Relaxed structures: GaAs0.6875P0.1875Sb0.125/Ge on Ge(110)

Each layer is strained to the substrate's lattice, and an alloy is one quasirandom cell.

A superlattice of the two layers (As22Ga32Ge64P6Sb4), relaxed in r2SCAN:
128
Lattice="7.9903 0 0 0 11.3 0 0 0 32.0465" pbc="T T T"
As 5.972 4.193 1.017
Ga -0.001 5.613 1.022
Ga 3.993 5.672 1.015
As 2.015 9.838 1.014
Ga 0.003 11.228 0.966
Ga 3.989 11.298 1.043
As 2.015 4.201 1.052
As 5.973 9.832 1.053
Ga 5.948 2.606 2.88
As 0.017 1.301 2.966
P 3.977 1.298 3.033
Ga 2.038 2.689 2.989
As 0.018 7.013 3.037
P 3.974 7.016 2.975
Ga 2.043 8.398 2.996
Ga 5.944 8.365 3.033
Ga 3.903 5.604 4.848
Ga 3.994 0.003 5.046
As 2.003 4.114 4.985
Sb 5.992 4.121 4.962
Ga 0.094 5.627 5.036
As 2.003 9.862 4.984
As 5.987 9.861 4.991
Ga -0.001 11.255 4.99
As 0.012 1.319 7.039
Ga 2.054 2.722 7.026
Sb 3.986 6.995 7.013
Ga 1.928 8.515 7.022
Ga 6.073 8.49 7.009
P 3.98 1.313 7.056
Ga 5.933 2.655 7.092
As 0.021 7.014 7.051
As 2.005 4.126 9.042
As 5.986 4.121 9.044
Ga 0.004 5.553 9.041
As 2.005 9.847 9.04
As 5.984 9.842 9.037
Ga 0.009 11.215 9.049
Ga 3.982 11.273 9.033
Ga 3.994 5.535 9.148
Ga 5.952 2.62 10.948
As 0.012 1.316 11.022
P 3.98 1.307 11.013
Ga 2.033 2.69 11.013
As 0.015 7.008 11.021
P 3.98 7.008 11.004
Ga 2.046 8.392 10.998
Ga 5.944 8.375 11.014
Ga 3.904 5.617 12.897
As 2.012 4.116 12.998
Sb 5.982 4.122 13.032
Ga 0.094 5.612 13.026
As 2.01 9.835 12.995
As 5.981 9.837 12.99
Ga 0.001 11.215 13.01
Ga 3.995 11.286 13.024
P 3.981 1.335 15.027
As 0.015 1.35 15.035
As 0.028 7.048 15.02
Sb 3.982 7.059 15.045
Ga 2.057 2.769 15.069
Ga 6.091 8.543 15.057
Ga 1.912 8.583 15.092
Ga 5.934 2.683 15.185
Ge 3.99 0.051 17.029
Ge 1.992 4.221 17.037
Ge 6.015 9.958 17.026
Ge 0.005 0.072 17.132
Ge 6.005 4.213 17.077
Ge 0.004 5.66 17.061
Ge 1.977 9.964 17.065
Ge 3.998 5.591 17.189
Ge 4 1.503 19.03
Ge 7.988 7.14 19.03
Ge 5.991 8.564 19.044
Ge 7.988 1.508 19.103
Ge 1.991 2.906 19.089
Ge 6.001 2.913 19.126
Ge 4 7.136 19.082
Ge 2.002 8.552 19.059
Ge 3.995 0.07 21.031
Ge 0.002 0.058 21.069
Ge 2.001 4.325 21.079
Ge 5.99 4.328 21.104
Ge 0 5.737 21.051
Ge 3.996 5.742 21.091
Ge 2.001 9.949 21.07
Ge 5.991 9.951 21.065
Ge 3.994 1.488 23.043
Ge 0.001 1.486 23.061
Ge 1.997 2.905 23.072
Ge 5.993 2.902 23.083
Ge 0.001 7.145 23.058
Ge 3.994 7.145 23.086
Ge 1.999 8.556 23.08
Ge 5.991 8.555 23.076
Ge 0 0.081 25.063
Ge 3.994 0.084 25.056
Ge 1.997 4.313 25.078
Ge 5.992 4.313 25.079
Ge 3.995 5.727 25.074
Ge 7.989 5.728 25.059
Ge 1.997 9.97 25.075
Ge 5.992 9.97 25.075
Ge 0 1.489 27.059
Ge 3.993 1.487 27.067
Ge 1.995 2.902 27.08
Ge 5.992 2.899 27.071
Ge 0 7.142 27.059
Ge 3.993 7.141 27.067
Ge 1.996 8.556 27.074
Ge 5.991 8.556 27.078
Ge 0 0.092 29.062
Ge 3.992 0.084 29.079
Ge 1.993 4.321 29.078
Ge 5.994 4.323 29.056
Ge 3.994 5.729 29.06
Ge 7.988 5.74 29.065
Ge 1.993 9.972 29.074
Ge 5.994 9.975 29.08
Ge 1.998 2.852 31.045
Ge 5.988 2.86 31.012
Ge 2 8.485 31.023
Ge 5.986 8.498 31.039
Ge 3.998 1.444 31.116
Ge 7.984 1.44 31.099
Ge 3.997 7.083 31.085
Ge 7.985 7.079 31.111
